Relaxed structures from a DFT study of these cases:
- an O vacancy with 2 N in place of 2 O beside it near the interface of amorphous Al2O3 on bixbyite In2O3(001)
- an O vacancy near the interface of amorphous Al2O3 on bixbyite In2O3(001)

They can include metastable forms and reference structures, such as a clean host or a free molecule. Learned potentials proposed many of the starting structures, and made any amorphous part.

A periodic cell (Al44In48N2O135, charge +3, net moment 1 μB), relaxed in r2SCAN:
229
Lattice="10.1571 0 0 0 10.1571 0 0 0 26.5713" pbc="T T T"
O 6.708 4.144 0.06
O 2.129 4.546 0.17
O 3.901 9.352 0.304
In 0.19 4.953 1.006
In 2.635 7.732 0.977
In 0.22 9.807 1.075
In 7.959 2.727 1.173
In 2.759 2.769 1.181
In 5.302 5.409 1.172
In 7.627 7.724 1.185
In 5.26 0.499 1.29
O 9.324 1.234 2.076
O 1.221 6.414 2.115
O 6.33 9.079 2.14
O 4.266 3.974 2.198
O 4.002 6.75 2.309
O 1.727 9.137 2.412
O 3.671 1.299 2.544
O 8.829 4.157 2.479
O 6.767 6.287 2.498
O 9.096 8.646 2.471
O 6.532 1.718 2.582
O 1.414 3.618 2.597
In 7.846 0.109 3.332
In 2.695 5.207 3.299
In 10.031 2.675 3.67
In 0.499 7.731 3.652
In 5.529 7.709 3.66
In 4.948 2.643 3.754
In 2.683 0.124 3.992
In 7.809 5.2 4.036
O 4.027 8.689 4.745
O 1.379 1.688 4.815
O 6.474 3.642 4.817
O 9.125 6.782 4.786
O 6.811 9.16 4.845
O 8.78 1.252 4.854
O 3.685 4.107 4.888
O 1.755 6.322 4.856
O 9.234 4.003 5.247
O 6.342 6.405 5.228
O 1.277 9.083 5.207
O 4.132 1.303 5.272
In 0.18 0.471 6.206
In 2.717 2.674 6.211
In 7.808 2.665 6.213
In 5.25 4.863 6.225
In 0.183 5.552 6.196
In 2.701 7.743 6.195
In 7.779 7.748 6.191
In 5.259 9.932 6.193
O 6.367 1.324 7.196
O 1.291 4.016 7.193
O 4.128 6.404 7.194
O 9.209 9.093 7.163
O 8.761 6.327 7.537
O 3.676 9.171 7.539
O 1.746 1.253 7.57
O 9.136 1.697 7.638
O 6.821 4.081 7.555
O 1.373 6.783 7.627
O 6.447 8.718 7.622
O 4.051 3.626 7.671
In 7.783 0.134 8.388
In 2.706 5.21 8.399
In 0.52 2.674 8.735
In 4.897 7.763 8.721
In 9.987 7.758 8.709
In 5.599 2.652 8.755
In 2.72 0.143 9.079
In 7.808 5.194 9.056
O 6.441 6.775 9.821
O 9.137 3.618 9.879
O 1.361 8.735 9.855
O 8.757 9.185 9.925
O 6.823 1.218 9.993
O 4.056 1.704 9.954
O 1.743 4.11 9.971
O 3.653 6.344 9.965
O 1.282 1.339 10.337
O 6.396 3.993 10.305
O 9.229 6.402 10.298
O 4.14 9.118 10.323
In 5.254 5.53 11.188
In 7.789 7.74 11.208
In 5.225 0.488 11.332
In 2.688 2.666 11.302
In 7.806 2.662 11.288
In 0.157 4.856 11.263
In 2.696 7.799 11.254
In 0.164 9.964 11.262
O 4.149 4.026 12.209
O 1.228 6.424 12.33
O 6.324 9.059 12.301
O 9.26 1.349 12.398
O 6.856 6.244 12.527
O 9.108 8.742 12.62
O 1.728 9.154 12.631
O 6.446 1.727 12.736
O 1.37 3.641 12.72
O 8.779 4.072 12.65
O 4.039 6.869 12.691
O 3.592 1.29 12.848
In 2.7 5.289 13.34
In 7.78 0.086 13.383
In 5.687 7.524 13.739
In 0.432 7.746 13.83
In 4.835 2.787 13.864
In 10.031 2.762 13.904
In 7.872 5.232 14.142
In 2.498 0.129 14.23
O 8.821 7.029 14.743
O 3.583 4.26 14.861
O 6.783 8.94 15.023
O 6.62 3.611 15.059
O 8.662 1.177 15.166
O 2.08 6.572 15.221
O 0.87 9.293 15.225
N 5.536 1.254 15.26
O 1.318 1.754 15.281
O 6.089 6.127 15.255
O 9.266 4.106 15.401
N 3.688 8.965 15.598
Al 7.19 2.06 15.74
Al 5.4 9.703 15.902
Al 8.042 7.969 16.027
Al 10.003 0.269 16.149
Al 5.997 4.745 16.326
Al 2.973 5.098 16.3
Al 2.431 7.775 16.496
O 1.389 4.319 16.635
Al 1.422 2.549 16.891
Al 9.845 4.925 16.855
O 9.041 9.146 16.936
O 4.545 4.087 17.117
O 9.42 6.581 17.319
O 7.434 4.809 17.428
O 6.958 7.629 17.354
O 7.212 2.081 17.494
O 3.202 6.399 17.515
O 0.425 1.23 17.588
O 5.608 9.9 17.585
O 1.444 8.496 17.843
Al 7.689 6.351 18.341
Al 9.799 8.158 18.324
O 2.314 2.88 18.461
Al 7.905 3.371 18.547
O 9.678 3.951 18.451
Al 4.084 3.272 18.599
Al 5.891 8.335 18.641
Al 6.443 0.876 18.702
O 4.153 8.227 19.043
Al 0.667 0.789 19.328
O 4.883 1.819 19.318
Al 3.699 6.445 19.342
O 6.125 6.563 19.302
Al 2.504 8.771 19.279
Al 1.006 3.655 19.548
O 8.79 7.09 19.589
O 6.803 9.492 19.637
O 9.736 9.562 19.602
O 2.36 0.306 19.705
O 6.773 3.967 19.73
O 4.107 4.642 19.686
O 7.672 1.604 19.908
O 2.069 7.256 20.062
O 0.25 2.228 20.283
Al 5.899 5.362 20.622
O 1.758 4.768 20.664
Al 8.224 9.877 20.666
Al 3.891 1.029 20.751
Al 6.464 2.633 20.936
O 4.346 6.413 21.165
Al 8.448 6.857 21.328
O 3.043 2.456 21.492
Al 3.592 4.246 21.503
Al 1.462 6.36 21.465
O 5.531 1.249 21.69
Al 9.297 2.346 21.725
O 3.673 9.528 21.733
O 5.384 3.984 21.79
O 7.181 5.766 21.811
O 7.855 8.463 21.844
O 9.102 0.596 22.03
O 9.938 6.173 22.022
O 7.759 3.056 22.076
Al 3.961 7.778 22.193
O 0.196 3.424 22.665
O 2.316 7.336 22.722
O 1.434 0.943 22.944
Al 1.891 2.816 22.944
Al 6.823 4.271 23.107
O 2.812 4.469 23.086
Al 2.884 10.153 23.186
Al 10.103 0.063 23.407
Al 5.686 1.198 23.444
Al 9.876 4.999 23.442
Al 6.954 8.377 23.383
O 5.21 7.866 23.486
O 0.051 8.553 23.942
O 6.877 10.079 24.01
O 4.073 0.905 24.099
O 6.16 2.737 24.115
O 8.31 4.72 24.161
O 5.903 5.372 24.271
O 0.873 5.824 24.52
O 7.857 7.354 24.471
Al 1.712 7.612 24.493
O 2.523 9.246 24.599
O 1.754 2.99 24.712
O 9.472 1.061 24.786
Al 4.914 6.707 24.883
Al 2.485 4.785 24.965
O 3.185 6.674 25.249
Al 7.893 0.43 25.4
Al 7.417 5.709 25.397
Al 9.382 7.79 25.404
Al 0.503 2.174 25.608
O 4.299 4.379 25.615
Al 3.232 0.378 25.74
Al 5.551 3.006 25.742
O 6.02 6.828 26.321
O 0.879 8.02 26.281
O 8.565 9.202 26.323
O 6.859 1.408 26.409
O 1.607 1.058 26.546
O 4.268 1.873 26.465
O 8.798 6.346 26.546
O 9.668 3.224 26.555

A periodic cell (Al44In48N2O135, charge +3, net moment 1 μB), relaxed in r2SCAN:
229
Lattice="10.1571 0 0 0 10.1571 0 0 0 26.5713" pbc="T T T"
O 6.65 4.12 0.049
O 8.8 6.304 0.002
O 2.115 4.511 0.159
O 3.928 9.386 0.324
In 0.191 4.95 1.019
In 2.671 7.748 0.972
In 7.96 2.708 1.129
In 0.233 9.811 1.054
In 2.758 2.769 1.199
In 5.343 5.43 1.231
In 7.649 7.737 1.181
In 5.309 0.528 1.269
O 9.347 1.24 2.062
O 1.24 6.424 2.11
O 6.35 9.089 2.134
O 4.26 3.998 2.19
O 4.023 6.775 2.328
O 1.742 9.157 2.397
O 3.695 1.319 2.532
O 8.808 4.153 2.457
O 6.794 6.319 2.507
O 9.11 8.664 2.467
O 6.545 1.744 2.588
O 1.411 3.643 2.599
In 7.861 0.132 3.319
In 2.693 5.236 3.3
In 0.511 7.758 3.639
In 4.957 2.668 3.746
In 10.02 2.697 3.654
In 5.535 7.755 3.661
In 2.681 0.161 3.976
In 7.822 5.228 4.031
O 4.025 8.734 4.741
O 8.776 1.292 4.843
O 1.378 1.727 4.798
O 6.47 3.691 4.801
O 9.125 6.821 4.778
O 6.81 9.207 4.838
O 3.688 4.146 4.874
O 1.757 6.363 4.854
O 9.239 4.043 5.234
O 6.343 6.45 5.219
O 1.27 9.126 5.19
O 4.119 1.348 5.262
In 0.175 0.519 6.191
In 2.708 2.725 6.195
In 7.802 2.715 6.194
In 5.24 4.919 6.208
In 0.176 5.605 6.188
In 2.691 7.797 6.186
In 7.772 7.798 6.179
In 5.248 9.98 6.178
O 9.197 9.148 7.148
O 6.354 1.383 7.158
O 1.288 4.076 7.176
O 4.119 6.463 7.186
O 6.816 4.141 7.529
O 8.752 6.388 7.529
O 3.654 9.233 7.53
O 1.727 1.313 7.551
O 9.124 1.754 7.623
O 4.036 3.694 7.649
O 1.357 6.846 7.62
O 6.427 8.771 7.607
In 7.761 0.196 8.356
In 2.695 5.279 8.388
In 0.502 2.75 8.71
In 5.584 2.715 8.719
In 4.863 7.833 8.713
In 9.969 7.822 8.701
In 7.781 5.274 9.037
In 2.694 0.207 9.064
O 9.129 3.72 9.845
O 6.409 6.854 9.809
O 6.8 1.288 9.945
O 4.028 1.771 9.896
O 1.333 8.803 9.858
O 8.723 9.254 9.901
O 1.715 4.199 9.954
O 3.61 6.432 9.968
O 1.258 1.425 10.309
O 6.364 4.083 10.26
O 9.204 6.494 10.302
O 4.104 9.176 10.324
In 7.786 2.772 11.222
In 5.218 5.61 11.177
In 7.733 7.824 11.193
In 0.119 10.066 11.213
In 5.186 0.559 11.287
In 2.682 2.757 11.265
In 0.15 4.957 11.258
In 2.651 7.874 11.283
O 4.125 4.112 12.163
O 9.216 1.465 12.344
O 6.288 9.149 12.338
O 1.167 6.506 12.442
O 6.806 6.337 12.523
O 6.423 1.84 12.614
O 8.742 4.198 12.609
O 9.038 8.867 12.573
O 1.641 9.256 12.617
O 1.38 3.733 12.702
O 3.974 6.949 12.718
O 3.575 1.345 12.764
In 7.718 0.235 13.302
In 2.7 5.34 13.427
In 4.879 2.805 13.764
In 10.001 2.88 13.833
In 5.625 7.582 13.765
In 0.251 7.851 13.804
In 2.338 0.275 14.174
In 7.867 5.355 14.153
O 3.735 4.202 14.811
O 8.541 7.299 14.769
O 0.899 1.58 15.112
O 6.772 3.606 15.095
O 8.496 0.959 15.178
O 6.059 6.117 15.247
O 6.177 8.999 15.243
N 5.571 1.399 15.254
O 9.357 4.283 15.287
O 0.911 9.1 15.302
O 2.295 6.359 15.372
Al 7.222 2.03 15.793
Al 7.672 8.196 16.036
Al 9.993 0.176 16.093
N 3.251 0.662 16.106
Al 4.992 10.103 16.166
Al 6.06 4.726 16.291
Al 3.072 4.87 16.326
O 1.575 3.856 16.431
Al 1.839 2.058 16.722
Al 0.008 4.713 16.769
Al 1.678 7.08 16.87
O 8.963 9.073 16.952
O 4.643 4.051 17.123
O 0.035 6.455 17.149
O 7.476 4.837 17.435
O 0.587 1.028 17.535
O 6.932 7.541 17.455
O 7.297 2.037 17.559
O 5.569 9.85 17.747
O 2.79 5.952 17.786
O 1.412 8.434 18
O 2.464 2.729 18.444
O 9.772 3.881 18.359
Al 9.779 8.137 18.351
Al 7.997 3.409 18.493
Al 7.545 6.265 18.471
Al 4.185 3.193 18.6
Al 5.83 8.256 18.748
Al 6.53 0.799 18.791
O 4.095 7.933 19.008
Al 0.74 0.681 19.294
O 5.018 1.805 19.405
Al 1.123 3.544 19.405
Al 2.54 8.662 19.368
Al 3.373 6.181 19.494
O 6.206 6.585 19.526
O 8.88 6.92 19.462
O 9.728 9.51 19.616
O 2.44 0.222 19.747
O 4.285 4.538 19.707
O 6.814 9.398 19.714
O 6.917 3.924 19.76
O 7.746 1.477 20.019
O 0.32 2.16 20.211
O 2.042 7.252 20.293
O 1.905 4.77 20.42
Al 5.915 5.283 20.676
Al 8.259 9.806 20.713
Al 3.933 0.977 20.788
Al 6.489 2.552 20.94
O 4.259 6.239 21.264
Al 8.533 6.737 21.284
O 3.091 2.43 21.533
Al 3.657 4.198 21.488
Al 9.28 2.256 21.612
O 5.554 1.183 21.733
Al 1.605 6.154 21.678
O 5.428 3.902 21.831
O 7.25 5.671 21.838
O 7.943 8.338 21.833
O 3.726 9.464 21.766
O 9.159 0.524 22.044
O 10.004 6.046 22.019
O 7.769 2.952 22.106
Al 3.968 7.707 22.218
O 0.161 3.355 22.581
O 1.482 0.907 22.938
Al 1.837 2.777 22.863
O 2.582 4.615 22.88
O 2.359 7.339 22.851
Al 6.882 4.181 23.118
Al 2.927 10.109 23.211
Al 10.154 0.03 23.423
Al 9.873 4.913 23.448
Al 7.001 8.28 23.366
Al 5.741 1.13 23.477
O 5.245 7.78 23.486
O 0.066 8.519 23.963
O 6.935 9.997 23.997
O 4.125 0.855 24.126
O 6.192 2.68 24.147
O 8.327 4.635 24.203
O 5.932 5.321 24.241
O 7.889 7.27 24.475
Al 1.721 7.652 24.55
O 1.747 3.03 24.628
O 0.829 5.803 24.552
O 2.501 9.288 24.66
O 9.521 1.025 24.805
Al 4.894 6.619 24.895
Al 2.407 4.811 24.972
O 3.169 6.706 25.327
Al 7.939 0.364 25.395
O 4.238 4.422 25.428
Al 7.432 5.665 25.41
Al 9.408 7.717 25.405
Al 0.529 2.19 25.589
Al 5.454 3.093 25.676
Al 3.26 0.403 25.756
O 6.022 6.777 26.311
O 0.888 8.002 26.304
O 8.601 9.135 26.312
O 1.641 1.106 26.545
O 6.929 1.29 26.454
O 4.285 1.922 26.456
O 9.678 3.228 26.535

A periodic cell (Al44In48N2O135, charge +4), relaxed in r2SCAN:
229
Lattice="10.1571 0 0 0 10.1571 0 0 0 26.5713" pbc="T T T"
O 6.53 4.13 0.07
O 1.975 4.547 0.325
O 3.891 9.519 0.319
In 2.697 7.821 0.967
In 7.888 2.752 1.105
In 0.087 5.012 1.099
In 0.228 9.876 1.067
In 5.309 0.603 1.231
In 7.616 7.799 1.16
In 2.722 2.802 1.255
In 5.363 5.472 1.272
O 9.325 1.282 2.075
O 1.225 6.473 2.136
O 6.317 9.132 2.141
O 4.238 4.049 2.226
O 4.023 6.82 2.345
O 1.738 9.201 2.408
O 3.693 1.351 2.542
O 8.765 4.155 2.481
O 6.82 6.361 2.533
O 9.096 8.693 2.474
O 6.534 1.772 2.608
O 1.402 3.648 2.708
In 7.84 0.146 3.303
In 2.689 5.258 3.295
In 0.501 7.778 3.636
In 4.949 2.682 3.747
In 10.009 2.668 3.662
In 5.551 7.763 3.662
In 2.708 0.149 3.975
In 7.817 5.219 4.05
O 1.382 1.682 4.824
O 6.48 3.659 4.834
O 9.15 6.79 4.793
O 4.045 8.718 4.764
O 8.782 1.245 4.865
O 3.689 4.133 4.908
O 1.767 6.341 4.873
O 6.838 9.183 4.856
O 6.354 6.425 5.245
O 1.301 9.086 5.208
O 4.152 1.321 5.277
O 9.236 4.005 5.254
In 0.196 0.463 6.182
In 2.726 2.677 6.184
In 7.821 2.658 6.194
In 5.264 4.867 6.211
In 0.211 5.545 6.167
In 2.721 7.747 6.178
In 7.804 7.751 6.173
In 5.278 9.94 6.177
O 6.394 1.309 7.199
O 1.298 4.003 7.198
O 4.147 6.394 7.195
O 9.247 9.078 7.172
O 8.793 6.312 7.541
O 3.714 9.149 7.55
O 1.773 1.233 7.573
O 9.15 1.683 7.641
O 6.838 4.062 7.562
O 1.412 6.767 7.635
O 6.482 8.709 7.626
O 4.066 3.61 7.678
In 7.82 0.109 8.358
In 2.728 5.187 8.366
In 0.553 2.634 8.708
In 5.621 2.627 8.719
In 4.943 7.729 8.686
In 10.021 7.722 8.682
In 7.855 5.15 9.032
In 2.749 0.105 9.055
O 6.479 6.726 9.802
O 4.109 1.648 9.932
O 9.178 3.562 9.903
O 1.403 8.677 9.874
O 8.79 9.143 9.926
O 6.863 1.157 9.99
O 1.791 4.062 9.961
O 3.702 6.28 9.96
O 1.319 1.285 10.345
O 6.445 3.929 10.309
O 9.276 6.346 10.308
O 4.175 9.061 10.331
In 5.29 5.466 11.138
In 2.746 2.625 11.243
In 0.21 4.79 11.228
In 2.759 7.723 11.22
In 7.833 7.691 11.164
In 0.199 9.888 11.22
In 5.285 0.423 11.287
In 7.829 2.579 11.257
O 4.224 3.961 12.221
O 1.345 6.31 12.272
O 6.381 9.002 12.293
O 9.293 1.244 12.372
O 6.889 6.191 12.473
O 9.183 8.632 12.638
O 1.415 3.56 12.708
O 8.834 3.943 12.69
O 4.072 6.825 12.725
O 1.736 9.058 12.669
O 3.605 1.246 12.78
O 6.488 1.632 12.764
In 2.796 5.181 13.327
In 7.845 10.153 13.379
In 5.752 7.488 13.696
In 0.528 7.588 13.733
In 4.854 2.627 13.844
In 10.124 2.594 13.811
In 7.794 5.093 14.018
In 2.573 0.032 14.156
O 9.083 6.631 14.709
O 3.491 4.041 14.885
O 7.239 8.669 14.916
N 4.548 9.686 15.042
N 5.279 0.542 15.111
O 6.457 3.304 15.121
O 8.784 0.975 15.175
O 6.142 5.938 15.152
O 2.131 6.455 15.217
O 1.301 1.483 15.257
O 8.997 3.627 15.508
O 1.192 8.942 15.487
Al 7.777 2.319 15.82
Al 8.36 7.634 16.021
Al 0.006 0.102 16.168
Al 6.12 9.186 16.184
Al 5.939 4.607 16.297
Al 2.829 4.98 16.284
O 1.17 4.165 16.401
Al 1.846 7.513 16.641
Al 1.398 2.444 16.821
Al 9.628 4.736 16.804
O 9.144 8.996 16.929
O 4.457 4.166 17.13
O 9.284 6.464 17.205
O 6.882 7.706 17.196
O 7.386 4.763 17.38
O 7.246 2.013 17.454
O 0.444 1.144 17.587
O 2.674 6.199 17.626
O 5.579 9.855 17.65
O 1.323 8.445 18.075
O 2.272 2.916 18.333
Al 7.654 6.346 18.305
O 9.567 3.876 18.402
Al 9.739 8.277 18.533
Al 4.038 3.272 18.591
Al 7.836 3.265 18.647
Al 6.395 0.88 18.727
Al 5.779 8.305 18.793
O 4.032 8.041 18.943
O 4.834 1.81 19.281
O 6.23 6.633 19.309
Al 0.669 0.819 19.373
Al 0.936 3.714 19.417
Al 2.526 8.783 19.429
Al 3.143 6.233 19.455
O 8.807 7.107 19.544
O 2.361 0.349 19.717
O 6.679 4.011 19.701
O 4.076 4.606 19.702
O 6.745 9.525 19.718
O 9.642 9.674 19.668
O 7.622 1.714 19.859
O 1.658 5.086 20.138
O 0.26 2.295 20.257
O 2.021 7.432 20.378
Al 5.893 5.456 20.619
Al 3.911 1.067 20.789
Al 8.168 9.869 20.783
Al 6.448 2.713 20.973
O 4.303 6.4 21.163
Al 8.531 6.861 21.351
O 3.078 2.532 21.498
Al 3.717 4.259 21.487
O 5.547 1.313 21.695
Al 9.292 2.38 21.715
O 7.262 5.755 21.73
Al 1.592 6.248 21.715
O 3.691 9.572 21.725
O 5.425 4.048 21.829
O 7.856 8.442 21.873
O 9.088 0.642 22.043
O 7.764 3.086 22.069
O 10 6.185 22.079
Al 3.973 7.79 22.232
O 0.155 3.485 22.598
O 2.449 4.752 22.585
O 1.443 1.035 22.895
Al 1.829 2.925 22.856
O 2.392 7.415 22.899
Al 6.923 4.333 23.13
Al 2.889 0.061 23.191
Al 10.135 0.13 23.428
Al 6.907 8.359 23.434
Al 5.717 1.253 23.481
Al 9.932 5.035 23.499
O 5.184 7.837 23.522
O 0.085 8.624 23.952
O 6.891 10.104 23.991
O 4.08 0.999 24.07
O 6.152 2.812 24.13
O 8.397 4.727 24.206
O 6.104 5.498 24.17
O 7.933 7.419 24.475
O 1.716 3.209 24.62
O 0.883 5.915 24.595
Al 1.746 7.777 24.59
O 2.47 9.433 24.651
O 9.496 1.137 24.779
Al 4.819 6.433 24.934
Al 2.342 4.941 25.243
O 4.116 4.651 25.308
Al 7.452 5.827 25.337
Al 7.93 0.432 25.392
Al 9.428 7.839 25.421
O 3.126 6.873 25.488
Al 0.498 2.317 25.594
Al 5.282 3.331 25.58
Al 3.237 0.538 25.748
O 6.011 6.801 26.319
O 0.875 8.132 26.323
O 8.606 9.225 26.32
O 4.237 2.059 26.416
O 1.608 1.224 26.534
O 6.929 1.274 26.494
O 9.605 3.301 26.545
O 8.797 6.395 26.566

A periodic cell (Al44In48N2O135, charge +4), relaxed in r2SCAN:
229
Lattice="10.1571 0 0 0 10.1571 0 0 0 26.5713" pbc="T T T"
O 9.718 3.283 0.026
O 2.789 4.412 0.018
O 6.642 4.099 0.105
O 3.895 9.329 0.284
In 2.643 7.743 0.983
In 10.146 5.005 1.105
In 0.202 9.797 1.073
In 7.937 2.688 1.185
In 5.316 5.386 1.243
In 7.584 7.731 1.192
In 5.266 0.452 1.301
In 2.776 2.611 1.273
O 1.236 6.365 2.022
O 9.324 1.231 2.064
O 4.27 3.914 2.24
O 6.314 9.058 2.172
O 3.988 6.725 2.32
O 1.374 3.647 2.443
O 1.715 9.114 2.406
O 8.765 4.131 2.51
O 6.774 6.282 2.53
O 9.092 8.63 2.462
O 3.697 1.217 2.58
O 6.532 1.683 2.586
In 2.711 5.17 3.305
In 7.848 0.088 3.366
In 10.034 2.663 3.674
In 0.495 7.712 3.65
In 5.529 7.691 3.709
In 4.968 2.608 3.802
In 2.682 0.086 4.037
In 7.791 5.196 4.096
O 1.395 1.698 4.78
O 6.478 3.624 4.846
O 1.739 6.312 4.808
O 9.123 6.776 4.789
O 4.019 8.667 4.76
O 8.793 1.247 4.854
O 3.675 4.083 4.896
O 6.809 9.145 4.864
O 9.248 3.991 5.238
O 1.262 9.069 5.205
O 4.13 1.28 5.291
O 6.343 6.392 5.259
In 0.18 0.463 6.226
In 2.72 2.66 6.24
In 7.82 2.658 6.248
In 0.181 5.541 6.215
In 2.694 7.725 6.21
In 7.784 7.744 6.23
In 5.261 9.924 6.236
In 5.246 4.848 6.26
O 6.378 1.321 7.209
O 1.291 4.002 7.196
O 4.118 6.398 7.178
O 9.211 9.086 7.184
O 8.762 6.313 7.546
O 3.667 9.16 7.543
O 1.747 1.233 7.561
O 9.148 1.689 7.647
O 6.833 4.08 7.573
O 1.36 6.773 7.614
O 6.445 8.716 7.641
O 4.061 3.618 7.675
In 7.786 0.132 8.422
In 2.705 5.199 8.409
In 9.982 7.742 8.743
In 4.885 7.756 8.741
In 0.533 2.655 8.762
In 5.614 2.659 8.79
In 2.724 0.131 9.099
In 7.804 5.201 9.092
O 6.438 6.78 9.821
O 4.069 1.689 9.924
O 9.149 3.612 9.892
O 3.645 6.345 9.933
O 1.358 8.718 9.867
O 6.833 1.235 10.008
O 1.755 4.088 9.971
O 8.763 9.183 9.951
O 1.295 1.317 10.343
O 6.418 4.008 10.341
O 9.209 6.399 10.325
O 4.135 9.113 10.342
In 5.242 5.555 11.212
In 7.752 7.774 11.237
In 2.728 2.648 11.307
In 7.839 2.658 11.309
In 0.177 4.845 11.266
In 2.686 7.785 11.264
In 0.165 9.94 11.293
In 5.225 0.498 11.368
O 4.178 4.009 12.202
O 1.23 6.401 12.315
O 6.365 9.12 12.298
O 9.277 1.328 12.392
O 6.762 6.371 12.562
O 4.019 6.812 12.623
O 1.4 3.619 12.719
O 8.849 4.061 12.694
O 9.11 8.683 12.688
O 1.687 9.149 12.667
O 3.66 1.318 12.804
O 6.5 1.747 12.751
In 2.721 5.258 13.325
In 7.814 0.081 13.469
In 0.443 7.686 13.835
In 5.481 7.743 13.796
In 10.155 2.644 13.907
In 4.899 2.803 13.888
In 7.852 5.327 13.986
In 2.611 0.052 14.218
O 3.679 4.303 14.865
N 4.3 9.201 14.885
O 6.653 3.84 14.957
O 8.976 6.791 14.955
O 7.005 9.01 15.083
O 8.877 1.05 15.172
O 1.534 1.649 15.197
O 2.073 6.499 15.182
N 5.93 1.46 15.257
O 6.33 6.432 15.337
O 1.018 9.007 15.44
O 9.13 3.63 15.572
Al 7.652 2.406 15.654
Al 5.646 9.922 15.876
Al 7.842 7.764 16.037
Al 10.007 0.019 16.23
Al 2.901 5.124 16.23
Al 6.127 4.939 16.264
O 1.332 4.199 16.396
Al 1.575 7.405 16.671
Al 1.451 2.47 16.779
Al 9.803 4.864 16.815
O 8.994 8.922 16.989
O 4.71 4.315 17.117
O 7.691 4.984 17.313
O 0.065 6.563 17.295
O 7.268 2.251 17.399
O 0.462 1.161 17.537
O 2.844 6.299 17.595
O 6.956 7.515 17.57
O 5.684 9.978 17.605
O 1.362 8.65 17.981
O 2.377 2.95 18.341
O 9.742 3.967 18.448
Al 9.781 8.057 18.407
Al 4.132 3.415 18.497
Al 6.533 1.052 18.621
Al 7.973 3.472 18.566
Al 7.407 6.181 18.69
Al 5.923 8.469 18.731
O 4.148 8.174 18.98
Al 0.691 0.743 19.279
O 4.989 2.036 19.326
Al 3.477 6.443 19.305
Al 2.555 8.835 19.257
Al 1.053 3.653 19.473
O 6.958 4.525 19.622
O 4.133 4.745 19.63
O 8.832 6.938 19.567
O 2.436 0.38 19.681
O 6.181 6.936 19.747
O 9.733 9.535 19.664
O 6.879 9.736 19.675
O 7.665 2.047 19.774
O 2.034 7.363 20.112
O 0.294 2.208 20.224
O 1.773 4.827 20.586
Al 3.885 1.118 20.716
Al 8.296 9.729 20.736
Al 5.825 5.554 20.785
Al 6.376 2.741 20.892
O 4.181 6.356 21.274
Al 8.428 6.777 21.331
Al 3.542 4.343 21.428
O 3.013 2.524 21.456
Al 1.425 6.392 21.459
Al 9.208 2.392 21.572
O 5.508 1.311 21.657
O 5.352 4.032 21.714
O 3.661 9.55 21.733
O 7.883 8.397 21.858
O 9.028 0.647 21.995
O 7.686 3.115 22.048
O 7.135 5.811 21.99
O 9.919 6.148 22.046
Al 3.88 7.801 22.224
O 0.13 3.432 22.569
O 2.223 7.382 22.744
O 1.401 0.979 22.934
Al 1.821 2.839 22.872
O 2.753 4.507 23.024
Al 2.854 0.032 23.163
Al 6.797 4.29 23.158
Al 10.052 0.129 23.386
Al 5.663 1.213 23.409
Al 9.832 4.964 23.447
Al 6.924 8.342 23.374
O 5.176 7.862 23.485
O 10.155 8.619 23.949
O 6.859 10.076 23.973
O 4.052 0.927 24.082
O 6.08 2.755 24.127
O 8.298 4.686 24.22
O 5.88 5.351 24.326
O 7.83 7.364 24.497
Al 1.667 7.671 24.495
O 0.817 5.811 24.556
O 2.503 9.277 24.583
O 1.651 3.09 24.659
O 9.436 1.107 24.79
Al 2.41 4.859 24.785
Al 4.895 6.689 24.883
O 3.143 6.663 25.181
Al 7.865 0.427 25.375
Al 7.371 5.731 25.381
Al 9.347 7.822 25.405
Al 0.485 2.204 25.602
Al 3.24 0.367 25.718
Al 5.531 2.947 25.789
O 4.099 4.397 25.805
O 0.859 8.033 26.265
O 8.536 9.22 26.329
O 6.839 1.407 26.391
O 5.98 6.817 26.352
O 1.608 1.087 26.525
O 4.264 1.817 26.479
O 8.752 6.357 26.565
